Relaxed structures from a DFT study of an adatom of Se on free-standing monolayer InSe

They can include metastable forms and reference structures, such as a clean host or a free molecule. Learned potentials proposed many of the starting structures, and made any amorphous part.

A slab (In72Se73, charge -1, net moment 1 μB), relaxed in HSE06:
145
Lattice="24.2335 0 0 -12.1167 20.9868 0 0 0 21" pbc="T T F"
Se -0.002 2.329 6.274
Se 4.041 2.329 6.275
Se 8.078 2.325 6.266
Se 12.117 2.33 6.264
Se 16.156 2.33 6.264
Se 20.194 2.325 6.266
Se -2.02 5.831 6.257
Se 2.019 5.832 6.259
Se 6.059 5.831 6.257
Se 10.098 5.828 6.263
Se 14.136 5.828 6.261
Se 18.175 5.828 6.263
Se -4.039 9.329 6.257
Se -0.001 9.329 6.262
Se 4.04 9.329 6.262
Se 8.078 9.329 6.257
Se 12.121 9.328 6.261
Se 16.151 9.328 6.261
Se -6.064 12.828 6.274
Se -2.02 12.827 6.261
Se 2.019 12.828 6.264
Se 6.059 12.827 6.26
Se 10.103 12.828 6.274
Se 14.136 12.832 6.275
Se -4.048 16.33 6.284
Se -0.002 16.325 6.262
Se 4.041 16.325 6.262
Se 8.087 16.33 6.283
Se -8.149 16.366 6.289
Se 12.187 16.365 6.287
Se -10.097 19.743 6.294
Se -6.065 19.814 6.286
Se -2.024 19.824 6.268
Se 2.019 19.821 6.267
Se 6.063 19.824 6.268
Se 10.104 19.814 6.285
In -2.016 3.494 7.514
In 2.019 3.493 7.516
In 6.055 3.494 7.514
In 10.092 3.494 7.516
In 14.136 3.497 7.515
In 18.18 3.494 7.516
In -4.036 6.999 7.51
In 0 6.993 7.512
In 4.039 6.994 7.512
In 8.075 6.999 7.51
In 12.117 7.001 7.513
In 16.155 7.001 7.513
In -6.062 10.5 7.512
In -2.023 10.497 7.513
In 2.019 10.495 7.513
In 6.062 10.498 7.513
In 10.101 10.5 7.512
In 14.136 10.514 7.517
In -4.046 13.995 7.519
In -0.004 13.993 7.515
In 4.043 13.993 7.515
In 8.085 13.995 7.518
In -8.084 14.07 7.488
In 12.123 14.07 7.488
In -6.135 17.453 7.503
In -2.028 17.489 7.52
In 2.019 17.485 7.516
In 6.067 17.489 7.519
In 10.175 17.453 7.502
In -12.053 20.947 7.491
In -8.142 20.947 7.492
In -4.058 20.976 7.526
In -0.006 20.983 7.518
In 4.045 20.983 7.518
In 8.097 20.975 7.525
In 14.135 17.487 8.144
In -2.021 3.505 10.309
In 2.019 3.493 10.314
In 6.06 3.505 10.31
In 10.094 3.495 10.314
In 14.136 3.497 10.313
In 18.178 3.495 10.314
In -4.037 7 10.309
In 0.001 6.995 10.312
In 4.038 6.995 10.312
In 8.076 7 10.309
In 12.117 6.998 10.311
In 16.156 6.998 10.311
In -6.058 10.494 10.308
In -2.023 10.498 10.312
In 2.019 10.495 10.312
In 6.062 10.498 10.312
In 10.097 10.494 10.307
In 14.136 10.497 10.315
In -4.049 13.996 10.317
In -0.005 13.992 10.315
In 4.044 13.992 10.315
In 8.088 13.996 10.316
In 12.146 14.009 10.292
In 16.127 14.008 10.292
In -6.097 17.501 10.31
In -2.022 17.488 10.315
In 2.02 17.485 10.314
In 6.061 17.488 10.315
In 10.137 17.5 10.309
In -8.071 20.968 10.296
In -4.046 20.983 10.324
In -0.004 20.984 10.317
In 4.043 20.984 10.317
In 8.085 20.982 10.323
In 12.11 20.968 10.295
Se -6.068 12.816 11.549
Se 10.107 12.816 11.548
Se -0.013 2.341 11.552
Se 4.052 2.341 11.552
Se 8.078 2.336 11.57
Se 12.117 2.333 11.567
Se 16.155 2.333 11.567
Se 20.194 2.336 11.57
Se -2.022 5.838 11.567
Se 2.019 5.834 11.566
Se 6.061 5.838 11.567
Se 10.096 5.831 11.562
Se 14.136 5.829 11.565
Se 18.176 5.831 11.562
Se -4.038 9.326 11.566
Se -0.001 9.33 11.562
Se 4.04 9.33 11.562
Se 8.077 9.327 11.565
Se 12.115 9.324 11.567
Se 16.157 9.324 11.567
Se -2.021 12.826 11.568
Se 2.02 12.826 11.564
Se 6.06 12.826 11.568
Se 14.136 12.819 11.575
Se -4.038 16.332 11.555
Se 0.003 16.322 11.57
Se 4.037 16.322 11.57
Se 8.078 16.332 11.554
Se -6.06 19.824 11.586
Se -2.017 19.821 11.574
Se 2.02 19.82 11.566
Se 6.056 19.821 11.574
Se 10.099 19.823 11.585
Se -7.87 16.185 11.779
Se 11.909 16.185 11.78
Se -10.097 20.095 11.757
In -10.097 17.507 12.206
Se -10.094 17.809 14.743

A slab (In72Se73, charge -2), relaxed in r2SCAN+rVV10:
145
Lattice="24.0428 0 0 -12.0214 20.8217 0 0 0 21" pbc="T T F"
Se 3.973 2.296 7.014
Se 7.995 2.276 7.013
Se 12.016 2.296 7.007
Se 16.036 2.298 7.022
Se 20.044 2.282 7.041
Se -1.994 5.784 6.992
Se 1.993 5.785 7.005
Se 5.996 5.773 6.981
Se 10.005 5.756 6.986
Se 14.022 5.761 6.983
Se 18.037 5.762 6.996
Se 8.005 9.237 6.976
Se 12.018 9.236 6.972
Se 16.033 9.237 6.967
Se -4 9.26 6.975
Se 0.005 9.259 7.008
Se 4.009 9.265 6.992
Se -6.003 12.73 6.995
Se -1.995 12.737 7.008
Se 2.016 12.741 7.012
Se 6.026 12.743 7.013
Se 10 12.708 6.967
Se 14.043 12.717 6.965
Se -4.015 16.206 7.047
Se 0.015 16.205 7.022
Se 4.039 16.215 7.037
Se -2.013 19.664 7.043
Se 2.026 19.667 7.035
Se -8.035 16.231 7.078
Se 8.057 16.228 7.065
Se 12.038 16.207 7.077
Se -6.051 19.642 7.051
Se 6.071 19.674 7.078
Se 0.015 2.226 7.222
Se -9.99 19.607 7.321
Se 10.149 19.71 7.266
In 12.009 6.924 8.248
In -6.015 10.416 8.247
In 10.012 10.405 8.245
In 14.027 10.416 8.237
In 12.022 13.868 8.245
In 5.966 3.441 8.265
In 9.988 3.439 8.272
In 2.045 3.481 8.341
In 14.018 3.454 8.276
In 18.047 3.454 8.294
In 22.03 3.48 8.307
In -4.002 6.946 8.252
In 0.005 6.937 8.287
In 4.005 6.938 8.265
In 7.995 6.92 8.254
In 16.025 6.932 8.25
In -2.006 10.418 8.269
In 2.012 10.419 8.275
In 6.021 10.415 8.262
In -8.019 13.912 8.273
In -4.013 13.889 8.291
In 0.006 13.89 8.289
In 4.025 13.892 8.293
In 8.047 13.894 8.292
In -2.007 17.347 8.307
In 2.02 17.352 8.304
In 6.05 17.354 8.339
In -4.071 20.782 8.316
In -0.004 20.81 8.3
In 4.038 20.812 8.315
In 20.091 0.003 8.401
In 10.08 17.331 8.41
In -6.039 17.36 8.358
In 4.062 0.044 8.573
In 14.02 17.254 8.673
In -11.872 20.782 8.673
In 5.929 3.408 11.047
In 7.986 6.908 11.037
In 12.003 6.92 11.031
In 16.014 6.934 11.033
In -4.034 6.994 11.034
In 6.026 10.418 11.046
In 10.005 10.389 11.028
In 14.023 10.404 11.021
In 18.02 10.422 11.029
In 12.025 13.847 11.019
In 9.974 3.436 11.056
In 2.037 3.516 11.123
In 14.007 3.456 11.059
In 18.031 3.462 11.079
In 21.955 3.599 11.07
In -0.001 6.956 11.075
In 4.014 6.955 11.052
In -2.007 10.423 11.053
In 2.016 10.425 11.058
In -4.012 13.876 11.076
In 0.008 13.89 11.074
In 4.028 13.892 11.077
In 8.052 13.89 11.082
In 16.018 13.895 11.054
In -1.992 17.35 11.089
In 2.025 17.352 11.088
In 6.057 17.355 11.123
In -4.113 20.782 11.105
In -0.016 20.808 11.083
In 4.032 20.813 11.099
In 20.112 0.005 11.183
In -6.004 17.328 11.157
In 10.116 17.333 11.196
In -8.393 20.404 11.389
In 0.11 0.142 11.52
In -9.827 17.718 11.555
Se 3.983 2.266 12.334
Se 7.976 2.307 12.334
Se 12.003 2.313 12.337
Se 5.997 5.763 12.312
Se 10.004 5.766 12.31
Se 14.013 5.779 12.314
Se 18.022 5.801 12.314
Se 8.01 9.224 12.311
Se 12.018 9.231 12.293
Se 16.024 9.239 12.301
Se -4.024 9.287 12.324
Se 0.004 9.285 12.328
Se 4.023 9.276 12.325
Se -6.009 12.695 12.326
Se -1.989 12.721 12.34
Se 2.018 12.733 12.341
Se 6.029 12.721 12.334
Se 10.021 12.665 12.326
Se 14.027 12.68 12.312
Se -2.016 19.667 12.349
Se 16.013 2.321 12.35
Se 20.022 2.362 12.4
Se -0.097 2.639 12.416
Se -2.056 5.903 12.359
Se 2.017 5.864 12.365
Se 12.053 16.053 12.352
Se -3.948 16.161 12.376
Se 0.027 16.194 12.359
Se 4.024 16.195 12.366
Se 8.029 16.176 12.398
Se 2.009 19.668 12.357
Se 6.023 19.672 12.398
Se -7.893 16.069 12.468
Se -6.01 19.61 12.47
Se 10.033 19.646 12.511
Se -10.241 20.759 13.587
Se -10.611 18.522 14.035

A slab (In72Se73, charge +1, net moment 1 μB), relaxed in HSE06:
145
Lattice="24.2335 0 0 -12.1167 20.9868 0 0 0 21" pbc="T T F"
Se 8.08 2.319 7.338
Se 12.116 2.32 7.335
Se 16.157 2.32 7.336
Se 20.192 2.319 7.339
Se -2.015 5.847 7.308
Se 6.054 5.847 7.307
Se 10.093 5.816 7.317
Se 14.136 5.811 7.314
Se 18.18 5.815 7.318
Se 2.019 5.853 7.325
Se -4.032 9.33 7.306
Se 0 9.347 7.322
Se 4.039 9.347 7.322
Se 8.071 9.33 7.306
Se 12.112 9.309 7.308
Se 16.16 9.308 7.308
Se -6.048 12.818 7.32
Se -2.023 12.843 7.335
Se 2.02 12.846 7.33
Se 6.063 12.843 7.335
Se 10.088 12.818 7.32
Se 14.136 12.796 7.305
Se -0.005 16.338 7.346
Se 4.045 16.338 7.346
Se 0.004 2.343 7.378
Se 4.035 2.343 7.377
Se -8.085 16.315 7.409
Se -4.051 16.334 7.36
Se 8.09 16.334 7.36
Se 12.124 16.315 7.41
Se -10.097 19.817 7.423
Se -6.079 19.828 7.403
Se -2.035 19.825 7.366
Se 2.02 19.824 7.352
Se 6.075 19.825 7.367
Se 10.118 19.828 7.404
In 0.003 0.027 8.623
In 4.036 0.027 8.623
In 8.083 0.012 8.629
In 12.117 0.001 8.606
In 16.155 0.001 8.606
In 20.19 0.012 8.631
In 2.02 3.548 8.601
In 6.088 3.533 8.57
In 10.105 3.495 8.587
In 14.136 3.489 8.585
In 18.168 3.495 8.588
In 22.184 3.533 8.572
In -4.044 7.003 8.563
In -0.006 7.02 8.576
In 4.045 7.02 8.575
In 8.083 7.003 8.562
In 12.118 6.977 8.566
In 16.154 6.977 8.566
In -2.024 10.504 8.576
In 2.02 10.514 8.579
In 6.064 10.504 8.575
In 10.095 10.474 8.563
In 14.136 10.457 8.563
In 18.177 10.474 8.563
In 12.119 13.929 8.577
In 16.153 13.929 8.577
In -4.043 13.989 8.597
In 0 14.002 8.592
In 4.039 14.002 8.592
In 8.082 13.989 8.597
In -6.048 17.485 8.635
In -2.019 17.491 8.613
In 2.02 17.493 8.603
In 6.058 17.491 8.613
In 10.087 17.485 8.635
In 14.137 17.481 8.625
In 8.079 0.012 11.432
In 12.116 0 11.406
In 16.156 0 11.407
In 20.194 0.012 11.434
In 4.145 0.178 11.424
In 24.126 0.178 11.424
In 10.11 3.496 11.388
In 14.136 3.488 11.386
In 18.163 3.496 11.389
In 2.02 3.607 11.393
In 6.133 3.595 11.363
In 22.139 3.596 11.364
In -0.011 7.041 11.377
In 4.051 7.041 11.377
In 8.093 7.015 11.362
In 12.119 6.97 11.366
In 16.153 6.97 11.366
In 20.179 7.015 11.363
In 10.087 10.45 11.363
In 14.136 10.428 11.364
In 18.186 10.45 11.363
In -2.025 10.508 11.376
In 2.02 10.52 11.378
In 6.065 10.508 11.376
In 12.093 13.829 11.371
In 16.18 13.829 11.371
In -4.042 13.983 11.398
In 0.001 14.002 11.391
In 4.038 14.002 11.392
In 8.081 13.983 11.398
In 14.137 17.196 11.418
In -6.051 17.474 11.427
In -2.018 17.489 11.412
In 2.02 17.492 11.403
In 6.057 17.488 11.413
In 10.09 17.474 11.427
Se 10.094 5.829 12.628
Se 14.136 5.819 12.633
Se 18.179 5.83 12.629
Se -2.034 5.889 12.645
Se 6.074 5.889 12.644
Se -4.033 9.325 12.636
Se 8.072 9.325 12.635
Se 12.109 9.296 12.623
Se 16.163 9.296 12.623
Se -0.002 9.36 12.634
Se 4.041 9.36 12.634
Se 14.137 12.745 12.648
Se -2.018 12.832 12.643
Se 2.02 12.84 12.646
Se 6.058 12.832 12.643
Se 12.118 2.333 12.653
Se 16.154 2.333 12.653
Se 8.076 2.355 12.658
Se 20.196 2.355 12.659
Se -0.05 2.5 12.655
Se 4.09 2.5 12.655
Se 2.02 5.909 12.651
Se -6.03 12.759 12.653
Se 10.069 12.758 12.653
Se -8.01 16.151 12.652
Se 12.049 16.152 12.652
Se -4.038 16.316 12.672
Se 0.001 16.327 12.66
Se 4.038 16.327 12.66
Se 8.077 16.316 12.672
Se -6.097 19.824 12.691
Se -2.028 19.822 12.67
Se 2.019 19.822 12.66
Se 6.067 19.822 12.671
Se 10.136 19.823 12.692
Se -10.098 20.846 13.195
Se -10.097 18.619 13.695

A slab (In72Se73, charge +1, net moment 1 μB), relaxed in HSE06:
145
Lattice="24.2335 0 0 -12.1167 20.9868 0 0 0 21" pbc="T T F"
Se 4.047 2.346 6.921
Se 8.083 2.345 6.917
Se 12.118 2.345 6.915
Se 16.155 2.348 6.918
Se 0.008 2.375 6.893
Se 20.191 2.379 6.88
Se 2.027 5.848 6.918
Se 6.064 5.843 6.917
Se 10.101 5.842 6.916
Se 14.139 5.844 6.914
Se -2.014 5.851 6.92
Se 18.177 5.853 6.912
Se -4.033 9.344 6.917
Se 0.006 9.343 6.918
Se 4.042 9.34 6.918
Se 8.082 9.337 6.916
Se 12.122 9.337 6.915
Se 16.163 9.342 6.915
Se -6.049 12.837 6.917
Se -2.013 12.838 6.918
Se 2.023 12.837 6.918
Se 6.058 12.829 6.915
Se 10.103 12.831 6.919
Se 14.149 12.83 6.913
Se -8.065 16.331 6.921
Se -4.031 16.334 6.918
Se 0.003 16.335 6.918
Se 4.038 16.332 6.919
Se 8.06 16.311 6.885
Se 12.148 16.311 6.882
Se -10.064 19.82 6.893
Se -6.047 19.832 6.918
Se -2.016 19.832 6.917
Se 2.014 19.833 6.914
Se 6.03 19.825 6.883
Se 10.089 19.827 6.941
In 0.034 0.029 8.063
In 20.147 0.044 8.08
In 10.104 17.442 8.079
In 4.065 0.017 8.168
In 8.09 0.016 8.173
In 12.113 0.017 8.171
In 16.137 0.017 8.163
In -2.022 3.523 8.155
In 2.039 3.526 8.169
In 6.074 3.517 8.173
In 10.102 3.513 8.172
In 14.129 3.518 8.17
In 18.164 3.53 8.161
In -4.04 7.019 8.171
In 0.009 7.018 8.173
In 4.051 7.012 8.173
In 8.085 7.006 8.173
In 12.119 7.007 8.171
In 16.153 7.014 8.169
In -6.053 10.506 8.173
In -2.014 10.509 8.174
In 2.025 10.507 8.175
In 6.063 10.496 8.172
In 10.102 10.491 8.171
In 14.142 10.496 8.17
In -8.066 13.993 8.172
In -4.03 14.003 8.174
In 0.004 14.003 8.174
In 4.04 13.996 8.172
In 8.075 13.981 8.165
In 12.131 13.98 8.163
In -10.084 17.489 8.156
In -6.042 17.5 8.173
In -2.013 17.502 8.174
In 2.015 17.502 8.171
In 6.055 17.498 8.15
In 0.252 0.152 10.857
In 19.966 0.172 10.87
In 10.126 17.22 10.869
In 6.062 17.501 10.949
In 4.092 0.02 10.972
In 8.095 0.017 10.973
In 12.11 0.018 10.971
In 16.114 0.021 10.967
In -2.021 3.523 10.955
In 2.055 3.547 10.973
In 6.078 3.519 10.973
In 10.102 3.514 10.973
In 14.126 3.52 10.97
In 18.15 3.551 10.966
In -4.038 7.019 10.97
In 0.008 7.019 10.971
In 4.054 7.016 10.973
In 8.086 7.006 10.973
In 12.118 7.006 10.972
In 16.15 7.017 10.97
In -6.052 10.506 10.973
In -2.013 10.51 10.973
In 2.025 10.508 10.975
In 6.062 10.493 10.973
In 10.103 10.488 10.971
In 14.144 10.492 10.97
In -8.065 13.995 10.971
In -4.029 14.002 10.973
In 0.005 14.003 10.974
In 4.041 13.999 10.971
In 8.068 13.959 10.969
In 12.142 13.957 10.967
In -10.083 17.49 10.956
In -6.041 17.499 10.972
In -2.012 17.501 10.975
In 2.019 17.501 10.97
Se 10.074 19.82 11.837
Se 4.05 2.347 12.226
Se 8.086 2.345 12.231
Se 12.119 2.346 12.229
Se 0.012 2.361 12.228
Se 16.155 2.35 12.219
Se 20.185 2.377 12.239
Se -2.014 5.837 12.218
Se 6.065 5.844 12.231
Se 10.102 5.842 12.23
Se 14.139 5.845 12.229
Se 2.028 5.855 12.234
Se 18.175 5.859 12.231
Se -4.032 9.342 12.229
Se 0.005 9.342 12.231
Se 4.043 9.341 12.233
Se 8.083 9.337 12.231
Se 12.123 9.337 12.229
Se 16.163 9.341 12.231
Se -6.05 12.838 12.23
Se -2.012 12.839 12.231
Se 2.026 12.841 12.23
Se 6.056 12.828 12.233
Se 10.105 12.83 12.221
Se 14.153 12.825 12.232
Se -8.076 16.338 12.219
Se -4.031 16.334 12.23
Se 0.008 16.335 12.23
Se 4.057 16.343 12.215
Se 8.079 16.318 12.223
Se 12.144 16.307 12.24
Se -10.073 19.831 12.229
Se -6.04 19.83 12.234
Se -2.014 19.832 12.232
Se 2.011 19.832 12.232
Se 6.044 19.838 12.224
Se 10.206 19.894 14.12

A slab (In72Se73), relaxed in HSE06:
145
Lattice="24.2335 0 0 -12.1167 20.9868 0 0 0 21" pbc="T T F"
Se 8.072 2.304 7.233
Se 12.111 2.312 7.218
Se 16.156 2.313 7.216
Se 20.194 2.306 7.227
Se 2.017 5.845 7.211
Se 6.049 5.845 7.178
Se 10.09 5.808 7.188
Se 14.134 5.805 7.184
Se 18.178 5.81 7.187
Se -2.017 5.85 7.175
Se -4.036 9.34 7.179
Se 8.067 9.334 7.177
Se 12.111 9.31 7.181
Se 16.157 9.311 7.182
Se -0.003 9.353 7.203
Se 4.035 9.352 7.202
Se -6.059 12.836 7.211
Se 10.091 12.831 7.207
Se 14.135 12.808 7.201
Se -2.035 12.855 7.233
Se 2.016 12.855 7.22
Se 6.067 12.853 7.231
Se -0.016 16.343 7.247
Se 4.048 16.343 7.245
Se 2.017 19.822 7.244
Se 0.004 2.326 7.291
Se 4.029 2.32 7.293
Se -4.079 16.346 7.289
Se 8.113 16.344 7.286
Se -6.103 19.822 7.345
Se -2.048 19.822 7.272
Se 6.082 19.822 7.268
Se 10.137 19.82 7.338
Se -8.148 16.356 7.446
Se 12.181 16.352 7.446
Se -10.099 19.791 7.467
In -4.045 7.006 8.427
In 8.078 7.002 8.428
In 12.114 6.977 8.433
In 16.153 6.977 8.433
In 10.094 10.482 8.434
In 14.134 10.467 8.441
In 18.171 10.486 8.437
In 8.062 0.002 8.546
In 20.207 0.002 8.54
In 2.018 3.539 8.507
In 6.077 3.531 8.457
In 10.095 3.488 8.466
In 14.134 3.484 8.459
In 18.173 3.488 8.463
In 22.186 3.536 8.454
In -0.009 7.018 8.452
In 4.042 7.018 8.452
In -2.03 10.508 8.456
In 2.017 10.516 8.461
In 6.064 10.506 8.455
In 12.121 13.924 8.504
In 16.144 13.93 8.506
In -4.059 13.995 8.508
In -0.006 14.006 8.487
In 4.039 14.005 8.485
In 8.093 13.993 8.504
In -2.034 17.491 8.523
In 2.017 17.493 8.498
In 6.067 17.49 8.519
In -0.007 20.982 8.498
In 4.043 20.983 8.495
In -0.009 0.037 8.62
In 4.039 0.033 8.63
In -6.066 17.495 8.608
In 10.099 17.494 8.606
In -10.101 17.515 8.822
In 6.122 3.607 11.245
In 22.141 3.616 11.242
In 8.09 7.016 11.226
In 12.116 6.966 11.231
In 16.152 6.967 11.231
In 20.175 7.022 11.226
In 10.08 10.443 11.233
In 14.134 10.433 11.241
In 18.183 10.452 11.236
In 8.052 -0.001 11.349
In 20.224 -0.001 11.343
In 10.1 3.489 11.266
In 14.134 3.483 11.259
In 18.168 3.489 11.262
In 2.016 3.611 11.3
In -0.018 7.045 11.253
In 4.051 7.044 11.253
In -2.031 10.509 11.256
In 2.017 10.523 11.259
In 6.064 10.507 11.255
In 12.077 13.816 11.285
In 16.181 13.832 11.289
In -4.053 13.981 11.31
In -0.003 14.004 11.285
In 4.036 14.003 11.284
In 8.087 13.977 11.306
In -2.027 17.487 11.322
In 2.018 17.491 11.297
In 6.062 17.485 11.318
In -0.006 20.983 11.297
In 4.046 20.983 11.295
In -0.077 0.176 11.418
In 4.118 0.167 11.43
In -6.075 17.459 11.4
In 10.11 17.459 11.4
In 14.126 17.299 11.646
Se 12.117 2.336 12.531
Se 16.153 2.336 12.529
Se 8.073 2.365 12.542
Se 20.195 2.364 12.537
Se 10.092 5.83 12.494
Se 14.135 5.817 12.498
Se 18.177 5.83 12.493
Se -2.051 5.917 12.519
Se 2.016 5.936 12.532
Se 6.081 5.91 12.519
Se -4.038 9.323 12.508
Se 8.068 9.316 12.508
Se 12.105 9.285 12.489
Se 16.162 9.285 12.49
Se -0.005 9.366 12.511
Se 4.039 9.365 12.511
Se 14.132 12.72 12.548
Se -2.015 12.824 12.534
Se 2.017 12.839 12.534
Se 6.048 12.823 12.531
Se 2.02 19.824 12.548
Se -0.08 2.568 12.55
Se 4.108 2.563 12.559
Se -6.022 12.727 12.556
Se 10.048 12.715 12.555
Se -7.967 16.076 12.621
Se 11.993 16.058 12.615
Se -4.018 16.301 12.597
Se 0.005 16.325 12.556
Se 4.031 16.325 12.555
Se 8.052 16.299 12.592
Se -6.077 19.82 12.649
Se -2.023 19.825 12.571
Se 6.065 19.825 12.565
Se 10.123 19.822 12.644
Se -10.1 20.872 13.045
Se -10.137 18.691 13.825

A slab (In72Se73), relaxed in HSE06:
145
Lattice="24.2335 0 0 -12.1167 20.9868 0 0 0 21" pbc="T T F"
Se 0 2.326 6.842
Se 4.04 2.334 6.829
Se 8.078 2.331 6.826
Se 12.117 2.331 6.826
Se 16.156 2.331 6.826
Se 20.194 2.334 6.829
Se -2.019 5.829 6.83
Se 2.019 5.829 6.83
Se 6.057 5.829 6.828
Se 10.097 5.829 6.826
Se 14.137 5.829 6.826
Se 18.176 5.829 6.828
Se -4.038 9.327 6.83
Se 0 9.326 6.83
Se 4.039 9.327 6.83
Se 8.076 9.324 6.829
Se 12.117 9.329 6.836
Se 16.158 9.324 6.829
Se -6.062 12.826 6.842
Se -2.02 12.824 6.83
Se 2.02 12.824 6.83
Se 6.062 12.826 6.842
Se 10.082 12.815 6.813
Se 14.151 12.815 6.813
Se -8.063 16.314 6.814
Se -4.036 16.321 6.828
Se 0 16.321 6.828
Se 4.036 16.321 6.828
Se 8.063 16.314 6.814
Se -10.097 19.836 6.814
Se -6.06 19.819 6.835
Se -2.019 19.82 6.826
Se 2.019 19.82 6.826
Se 6.061 19.819 6.835
Se 10.097 19.836 6.814
Se 12.117 16.321 6.877
In 4.038 0.004 8.086
In 8.08 0 8.081
In 12.117 -0.001 8.08
In 16.153 0 8.081
In 20.195 0.004 8.086
In -2.022 3.499 8.087
In 2.022 3.498 8.087
In 6.06 3.498 8.082
In 10.098 3.497 8.08
In 14.136 3.497 8.08
In 18.174 3.498 8.082
In -4.038 6.995 8.084
In 0 6.995 8.085
In 4.039 6.995 8.084
In 8.078 6.993 8.082
In 12.117 6.992 8.082
In 16.156 6.993 8.082
In -6.058 10.489 8.086
In -2.019 10.492 8.085
In 2.019 10.492 8.085
In 6.058 10.489 8.086
In 10.092 10.49 8.086
In 14.142 10.49 8.086
In -4.036 13.991 8.086
In 0 13.99 8.084
In 4.036 13.991 8.086
In 8.083 13.993 8.092
In 12.117 13.95 8.059
In 16.151 13.993 8.092
In -10.064 17.506 8.06
In -6.053 17.485 8.085
In -2.017 17.489 8.081
In 2.018 17.489 8.081
In 6.054 17.485 8.085
In 10.065 17.506 8.059
In 12.117 20.979 8.092
In 4.038 0.009 10.888
In 8.081 0.001 10.88
In 12.117 0 10.879
In 16.153 0.001 10.88
In 20.196 0.009 10.888
In -2.02 3.498 10.885
In 2.021 3.498 10.885
In 6.061 3.499 10.881
In 10.098 3.497 10.879
In 14.136 3.497 10.879
In 18.172 3.499 10.881
In -4.038 6.995 10.884
In 0 6.995 10.884
In 4.039 6.995 10.884
In 8.078 6.991 10.881
In 12.117 6.992 10.88
In 16.156 6.991 10.881
In -6.058 10.491 10.885
In -2.019 10.492 10.884
In 2.019 10.492 10.884
In 6.058 10.491 10.885
In 10.088 10.49 10.888
In 14.145 10.49 10.888
In 12.117 13.844 10.857
In -4.037 13.991 10.885
In 0 13.99 10.883
In 4.037 13.991 10.885
In 8.09 13.997 10.896
In 16.144 13.997 10.896
In -6.05 17.482 10.887
In -2.016 17.489 10.88
In 2.016 17.489 10.881
In 6.05 17.482 10.887
In -9.97 17.561 10.858
In 9.97 17.561 10.857
In 12.117 20.971 10.896
Se 12.117 16.323 11.909
Se 0 2.327 12.133
Se 4.043 2.338 12.139
Se 8.079 2.332 12.134
Se 12.117 2.331 12.133
Se 16.154 2.332 12.134
Se 20.191 2.338 12.139
Se -2.019 5.829 12.138
Se 2.019 5.829 12.138
Se 6.059 5.829 12.136
Se 10.098 5.827 12.134
Se 14.136 5.827 12.134
Se 18.175 5.829 12.136
Se -4.038 9.326 12.138
Se 0 9.327 12.137
Se 4.038 9.326 12.138
Se 8.074 9.32 12.139
Se 12.117 9.325 12.13
Se 16.16 9.32 12.139
Se -6.061 12.826 12.132
Se -2.019 12.823 12.138
Se 2.019 12.823 12.138
Se 6.061 12.826 12.132
Se -4.031 16.322 12.139
Se 0 16.322 12.136
Se 4.031 16.322 12.139
Se -6.056 19.821 12.13
Se -2.018 19.821 12.134
Se 2.018 19.821 12.134
Se 6.056 19.821 12.13
Se 10.088 12.808 12.171
Se 14.146 12.808 12.171
Se -8.058 16.323 12.17
Se 8.058 16.323 12.17
Se -10.087 19.836 12.17
Se 10.087 19.836 12.17
Se 12.115 16.328 14.187
